Relaxed structures: Si/Si0.6875Ge0.1875Sn0.125 on Si0.25Ge0.75(001)

Each layer is strained to the substrate's lattice, and an alloy is one quasirandom cell.

Bulk Si0.6875Ge0.1875Sn0.125, strained in its (001) plane (6 Ge, 22 Si and 4 Sn atoms), relaxed in r2SCAN+rVV10:
32
Lattice="7.9139 0 0 0 7.9139 0 0 0 11.2198" pbc="T T T"
Si 4.086 3.95 0.619
Si 7.785 3.97 0.597
Si 3.983 0.003 0.741
Ge 7.89 7.889 0.716
Sn 1.948 3.963 2.044
Si 5.97 3.967 2.05
Si 1.984 7.89 2.099
Si 5.929 7.899 2.093
Si 6.059 1.974 3.35
Si 5.932 5.935 3.425
Si 1.833 1.865 3.482
Si 1.99 6.024 3.555
Sn 3.987 2.049 4.797
Si 4.003 5.88 4.795
Si 7.855 1.936 4.887
Ge 7.872 5.971 4.894
Si 7.819 3.929 6.194
Si 7.852 0.022 6.338
Si 4.067 4.085 6.264
Sn 3.997 7.811 6.423
Sn 1.973 3.975 7.684
Ge 5.958 3.98 7.729
Ge 1.839 7.906 7.817
Si 6.065 7.91 7.851
Si 5.952 1.961 9.14
Si 5.975 5.965 9.158
Ge 1.97 1.93 9.267
Ge 1.95 5.99 9.288
Si 4.024 1.943 10.552
Si 7.854 1.985 10.556
Si 7.854 5.923 10.556
Si 4.024 5.969 10.555

A superlattice of the two layers (8 Ge, 82 Si and 6 Sn atoms), relaxed in r2SCAN:
96
Lattice="7.9139 0 0 0 7.9139 0 0 0 32.7486" pbc="T T T"
Si 7.884 0.023 0.628
Si 0.003 3.938 0.585
Si 3.95 4.082 0.686
Si 3.981 7.801 0.727
Si 1.955 3.978 1.966
Si 5.954 3.978 1.96
Si 1.956 7.897 1.969
Si 5.955 7.896 2.014
Si 1.98 1.981 3.28
Si 5.932 1.99 3.292
Si 1.943 5.936 3.318
Si 5.967 5.925 3.331
Si 0.001 1.983 4.618
Si 3.953 1.983 4.621
Si 3.953 5.931 4.618
Si 0.001 5.932 4.674
Si 3.956 -0.001 5.949
Si 7.912 0.011 5.966
Si 0.001 3.946 5.971
Si 3.953 3.957 5.955
Si 1.979 0.002 7.287
Si 5.932 0.002 7.288
Si 1.979 3.951 7.288
Si 5.932 3.952 7.289
Si 1.979 1.979 8.615
Si 5.933 1.976 8.62
Si 1.976 5.93 8.61
Si 5.936 5.934 8.615
Si 0.002 1.978 9.948
Si 3.952 1.978 9.938
Si 0.003 5.929 9.947
Si 3.952 5.93 9.937
Si 3.945 -0.001 11.254
Si 3.957 3.95 11.268
Si -0.001 3.953 11.287
Si 0.008 7.91 11.271
Si 1.99 3.949 12.608
Si 5.923 3.949 12.61
Si 1.988 7.912 12.611
Si 5.923 7.912 12.561
Si 5.926 1.942 13.915
Si 2 5.927 13.935
Si 5.913 5.959 13.9
Si 1.988 1.976 13.95
Si 7.898 1.965 15.241
Si 7.897 5.933 15.186
Si 3.975 1.954 15.286
Si 3.974 5.946 15.292
Si 7.799 3.978 16.475
Si 4.07 3.944 16.581
Ge 0.012 7.872 16.619
Si 3.95 7.912 16.672
Sn 1.926 3.965 17.982
Si 5.989 3.968 17.954
Si 1.98 7.882 18.047
Si 5.937 7.891 17.98
Si 6.072 1.967 19.248
Si 5.94 5.936 19.334
Si 1.823 1.864 19.415
Si 1.987 6.02 19.497
Sn 3.997 2.048 20.702
Si 4.012 5.88 20.717
Si 7.848 1.932 20.813
Ge 7.867 5.973 20.824
Si 7.814 3.928 22.118
Si 4.073 4.081 22.181
Si 7.849 0.023 22.267
Sn 4.002 7.817 22.347
Sn 1.975 3.975 23.604
Ge 5.959 3.979 23.653
Ge 1.838 7.91 23.744
Si 6.069 7.913 23.782
Si 5.957 1.967 25.068
Si 5.979 5.963 25.082
Ge 1.966 1.935 25.2
Ge 1.947 5.99 25.215
Si 4.029 1.945 26.472
Si 7.849 1.999 26.5
Si 7.849 5.918 26.494
Si 4.029 5.975 26.472
Si 4.093 3.956 27.745
Si 7.785 3.977 27.787
Si 3.995 0.007 27.879
Ge 7.879 7.892 27.866
Sn 1.985 3.973 29.197
Si 5.937 3.977 29.217
Si 1.991 7.896 29.212
Si 5.923 7.907 29.264
Si 6.034 1.99 30.527
Si 1.866 1.857 30.602
Si 5.903 5.938 30.605
Si 2.016 6.053 30.681
Sn 3.969 1.967 32.017
Si 7.89 1.959 31.985
Si 3.974 5.962 32.018
Ge 7.899 5.959 31.988
